Relaxed structures: Pnnm Pd2B(101) on R-3 CaPdF6(01-12)

1 cell of Pd2B(101) on 1 of CaPdF6(01-12), with [010] along [2-1-10]; the film is strained by +0.9% and −1.5% in the plane and +0.5% along its normal. The learned potential PET-MAD placed the film on the substrate, for up to three pairs of terminations. DFT then relaxed up to 6 Å on each side of the interface, with the rest of the substrate held and the rest of the film rigid, and the same atoms of each slab alone.

The interface (10 B, 5 Ca, 30 F and 25 Pd atoms), relaxed in r2SCAN+rVV10:
70
Lattice="5.058 0 0 0 5.7043 0 0 0 44.8" pbc="T T F"
F 3.435 5.679 7.038
F 1.858 3.657 8.03
F 1.038 0.579 8.055
Pd 2.579 5.327 8.671
Ca 0.094 2.443 8.798
F 3.281 1.287 9.314
F 4.114 4.363 9.282
F 1.732 4.961 10.386
F 0.887 2.137 10.828
F 3.529 2.762 11.823
F 4.367 0.155 11.873
Pd 0 1.829 12.496
Ca 2.529 4.681 12.496
F 0.689 3.507 13.108
F 1.544 0.909 13.156
F 4.203 1.52 14.18
F 3.384 4.38 14.574
F 1.84 2.394 15.646
F 0.985 4.991 15.599
Ca 0 1.219 16.259
Pd 2.529 4.071 16.259
F 3.218 0.045 16.871
F 4.073 3.152 16.918
F 1.674 3.762 17.943
F 0.855 0.919 18.337
F 3.514 1.529 19.361
F 4.369 4.636 19.409
Pd 5.042 0.603 20.032
Ca 2.547 3.43 19.991
F 0.697 2.276 20.675
F 1.445 5.289 20.752
F 4.197 0.272 21.707
F 3.362 3.201 21.952
Ca 5.032 4.142 22.951
F 1.872 5.33 23.459
F 1.039 2.245 23.62
Pd 2.675 1.29 24.024
F 4.3 0.174 24.412
F 3.59 3.009 24.634
F 0.901 4.011 25.43
Pd 3.469 4.82 26.336
Pd 4.673 1.888 26.414
B 0.407 4.004 26.687
B 2.959 0.985 26.982
Pd 1.178 0.023 27.696
Pd 2.067 2.777 27.692
Pd 4.62 3.699 28.766
Pd 3.706 0.822 28.946
B 2.937 2.657 29.596
B 0.376 5.455 29.608
Pd 2.157 4.489 30.248
Pd 1.151 1.642 30.256
Pd 3.698 2.498 31.543
Pd 4.667 5.35 31.542
B 0.39 1.495 32.206
B 2.918 4.35 32.207
Pd 2.138 0.493 32.872
Pd 1.169 3.345 32.87
Pd 4.677 1.395 34.159
Pd 3.694 4.25 34.159
B 2.91 0.377 34.831
B 0.399 3.226 34.831
Pd 2.191 2.247 35.44
Pd 1.123 5.097 35.44
Pd 3.715 0.288 36.795
Pd 4.652 3.141 36.793
B 2.93 2.087 37.483
B 0.379 4.938 37.48
Pd 1.124 1.123 37.847
Pd 2.183 3.973 37.849

The strained slab of Pnnm Pd2B(101) alone (10 B and 20 Pd atoms), relaxed in r2SCAN+rVV10:
30
Lattice="5.058 0 0 0 5.7043 0 0 0 25.6" pbc="T T F"
Pd 4.701 1.92 7.142
Pd 3.651 4.771 7.142
B 2.91 0.969 7.509
B 0.385 3.821 7.509
Pd 2.114 2.769 8.204
Pd 1.181 5.622 8.204
Pd 3.648 0.808 9.546
Pd 4.706 3.659 9.547
B 2.911 2.677 10.174
B 0.383 5.529 10.174
Pd 1.162 1.646 10.848
Pd 2.133 4.499 10.848
Pd 3.691 2.54 12.135
Pd 4.66 5.392 12.135
B 0.383 1.537 12.799
B 2.911 4.392 12.8
Pd 2.131 0.535 13.465
Pd 1.162 3.387 13.463
Pd 4.67 1.437 14.752
Pd 3.687 4.292 14.752
B 2.903 0.419 15.424
B 0.392 3.268 15.424
Pd 2.184 2.289 16.033
Pd 1.116 5.139 16.032
Pd 3.708 0.331 17.388
Pd 4.645 3.183 17.386
B 2.923 2.129 18.076
B 0.372 4.98 18.073
Pd 1.117 1.165 18.44
Pd 2.176 4.015 18.442
